Relaxed structures from a DFT study of one V atom on free-standing monolayer 1H-WSe2 with two Se vacancies, one in each face and as close as they can be

They can include metastable forms and reference structures, such as a clean host or a free molecule. Learned potentials proposed many of the starting structures, and made any amorphous part.

A slab (Se52VW27, net moment 3 μB), relaxed in r2SCAN+rVV10:
80
Lattice="14.8463 8.5715 0 -14.8463 8.5715 0 0 0 17" pbc="T T F"
Se -1.598 2.811 6.729
Se 1.595 2.811 6.729
Se -4.933 2.871 6.749
Se 4.931 2.871 6.749
Se -0.001 5.726 6.747
Se -11.631 8.583 6.737
Se 11.628 8.583 6.737
Se -1.61 14.395 6.737
Se 1.608 14.395 6.737
Se -9.913 5.743 6.752
Se -6.597 5.736 6.755
Se -3.288 5.71 6.755
Se 3.286 5.71 6.755
Se 6.595 5.736 6.755
Se 9.911 5.743 6.752
Se -8.274 8.595 6.752
Se -4.948 8.594 6.759
Se -1.651 8.598 6.755
Se 1.649 8.598 6.755
Se 4.946 8.594 6.759
Se 8.272 8.595 6.752
Se -6.601 11.45 6.755
Se 6.598 11.45 6.755
Se -3.282 11.477 6.755
Se -0.001 11.473 6.752
Se 3.28 11.477 6.755
W -1.476 0.883 8.391
W 1.473 0.883 8.392
W -6.591 3.827 8.417
W -3.27 3.788 8.409
W -0.001 3.803 8.403
W 3.268 3.788 8.409
W 6.588 3.827 8.417
W -11.58 6.705 8.406
W -8.259 6.69 8.415
W -4.94 6.679 8.419
W -1.646 6.681 8.414
W 1.644 6.681 8.414
W 4.938 6.679 8.419
W 8.256 6.69 8.415
W 11.578 6.705 8.406
W -9.943 9.544 8.408
W -6.612 9.543 8.418
W 6.609 9.543 8.418
W 9.941 9.544 8.407
W -3.295 9.561 8.419
W -0.001 9.557 8.417
W 3.293 9.561 8.419
W -4.944 12.411 8.416
W 4.941 12.411 8.416
W -1.628 12.451 8.413
W 1.625 12.45 8.413
W -0.001 15.468 8.406
Se -1.586 2.772 10.074
Se 1.583 2.773 10.075
Se -4.93 2.869 10.074
Se 4.927 2.869 10.074
Se -9.917 5.747 10.074
Se -6.599 5.735 10.079
Se -3.285 5.705 10.075
Se -0.001 5.718 10.074
Se 3.282 5.705 10.075
Se 6.597 5.735 10.079
Se 9.915 5.747 10.074
Se -11.663 8.601 10.065
Se -8.281 8.597 10.076
Se -4.949 8.594 10.077
Se -1.65 8.595 10.079
Se 1.647 8.595 10.079
Se 4.946 8.594 10.077
Se 8.279 8.597 10.076
Se 11.661 8.601 10.064
Se -6.601 11.451 10.079
Se -3.28 11.48 10.078
Se -0.001 11.473 10.077
Se 3.278 11.48 10.078
Se 6.598 11.451 10.079
Se -1.586 14.411 10.079
Se 1.583 14.411 10.079
V -0.003 0.07 10.271

A slab (Se52VW27, net moment 3 μB), relaxed in r2SCAN+rVV10:
80
Lattice="14.8463 8.5715 0 -14.8463 8.5715 0 0 0 17" pbc="T T F"
Se -1.704 3.117 6.637
Se 9.834 5.683 6.742
Se 1.854 14.15 6.674
Se 4.863 2.812 6.845
Se -4.933 2.897 6.841
Se 3.249 5.633 6.84
Se -9.828 5.678 6.827
Se -6.585 5.738 6.83
Se 6.574 5.688 6.842
Se -3.332 5.84 6.821
Se 0 5.767 6.838
Se -11.717 8.503 6.849
Se 4.984 8.512 6.834
Se -8.313 8.573 6.836
Se -4.973 8.644 6.832
Se -1.651 8.63 6.837
Se 1.67 8.573 6.831
Se 8.323 8.572 6.846
Se -6.635 11.431 6.841
Se 0.04 11.444 6.838
Se 3.378 11.352 6.822
Se 6.638 11.396 6.837
Se -3.263 11.504 6.846
Se 1.475 2.627 6.902
Se 11.74 8.617 6.857
Se -1.5 14.444 6.875
W -1.737 1.574 8.5
W 3.189 3.71 8.499
W -6.583 3.828 8.499
W -0.107 3.847 8.5
W 6.544 3.782 8.499
W -3.323 3.953 8.5
W 4.918 6.61 8.499
W 8.263 6.641 8.499
W 11.339 6.56 8.499
W -8.231 6.665 8.499
W -4.967 6.746 8.499
W -1.663 6.73 8.499
W 1.652 6.678 8.499
V 13.46 7.804 8.499
W -13.505 9.144 8.499
W -10 9.478 8.499
W -6.649 9.536 8.499
W 0.024 9.545 8.499
W 3.349 9.476 8.499
W 6.639 9.485 8.499
W -3.307 9.589 8.499
W 9.978 9.559 8.5
W 1.754 12.309 8.5
W 4.994 12.342 8.499
W -4.968 12.417 8.499
W -1.583 12.438 8.5
W 0.5 14.988 8.5
W 3.348 15.154 8.5
Se 1.475 2.627 10.097
Se 11.74 8.616 10.142
Se -1.5 14.444 10.123
Se 4.863 2.812 10.154
Se -4.933 2.897 10.158
Se 3.249 5.633 10.158
Se -9.828 5.678 10.172
Se -6.585 5.738 10.168
Se 6.574 5.688 10.157
Se -3.332 5.84 10.178
Se 0 5.768 10.161
Se -11.717 8.504 10.15
Se 4.984 8.512 10.164
Se -8.313 8.573 10.163
Se -4.973 8.644 10.166
Se -1.651 8.63 10.162
Se 1.67 8.573 10.167
Se 8.323 8.572 10.153
Se -6.635 11.431 10.158
Se 0.04 11.444 10.161
Se 3.379 11.351 10.177
Se 6.638 11.396 10.162
Se -3.264 11.504 10.153
Se 9.834 5.683 10.257
Se 1.855 14.15 10.325
Se -1.704 3.118 10.363

A slab (Se52VW27, net moment 3 μB), relaxed in r2SCAN+rVV10:
80
Lattice="14.8463 8.5715 0 -14.8463 8.5715 0 0 0 17" pbc="T T F"
Se -1.599 2.792 6.736
Se 1.596 2.793 6.736
Se -4.932 2.853 6.75
Se 4.93 2.853 6.75
Se -9.91 5.729 6.748
Se 9.907 5.729 6.749
Se -11.641 8.568 6.729
Se 11.639 8.568 6.73
Se -0.001 11.454 6.747
Se -1.619 14.37 6.734
Se 1.616 14.371 6.733
Se -6.597 5.72 6.754
Se -3.288 5.696 6.752
Se -0.002 5.706 6.752
Se 3.286 5.697 6.752
Se 6.595 5.72 6.754
Se -8.282 8.582 6.755
Se -4.952 8.578 6.758
Se -1.652 8.58 6.754
Se 1.649 8.581 6.754
Se 4.949 8.579 6.758
Se 8.279 8.582 6.755
Se -6.603 11.434 6.754
Se 6.6 11.434 6.754
Se -3.286 11.457 6.752
Se 3.283 11.457 6.752
W -1.478 0.853 8.398
W 1.476 0.853 8.397
W -6.59 3.811 8.416
W -3.275 3.777 8.409
W -0.002 3.78 8.404
W 3.272 3.777 8.409
W 6.588 3.811 8.416
W -11.575 6.691 8.404
W -8.26 6.674 8.415
W -4.941 6.663 8.417
W -1.648 6.665 8.415
W 1.645 6.665 8.415
W 4.938 6.663 8.417
W 8.257 6.674 8.415
W 11.573 6.691 8.404
W -9.955 9.527 8.41
W -6.615 9.528 8.418
W -3.298 9.543 8.417
W -0.001 9.541 8.415
W 3.295 9.543 8.417
W 6.613 9.528 8.418
W 9.952 9.527 8.411
W -4.945 12.396 8.414
W -1.63 12.43 8.406
W 1.627 12.431 8.407
W 4.942 12.396 8.414
W -0.001 15.444 8.391
Se -1.599 2.759 10.07
Se 1.596 2.76 10.068
Se -4.931 2.853 10.074
Se 4.928 2.852 10.074
Se -9.916 5.731 10.073
Se -6.6 5.72 10.079
Se -3.287 5.691 10.076
Se -0.001 5.699 10.071
Se 3.284 5.691 10.076
Se 6.597 5.72 10.078
Se 9.913 5.731 10.073
Se -11.676 8.578 10.078
Se -8.286 8.581 10.076
Se -4.952 8.578 10.076
Se -1.65 8.579 10.078
Se 1.647 8.579 10.078
Se 4.949 8.578 10.077
Se 8.283 8.581 10.076
Se 11.672 8.579 10.079
Se -6.601 11.436 10.078
Se 6.598 11.436 10.079
Se -3.282 11.463 10.075
Se -0.001 11.458 10.072
Se 3.279 11.463 10.075
Se -1.59 14.394 10.066
Se 1.588 14.395 10.067
V 0.002 17.124 10.271
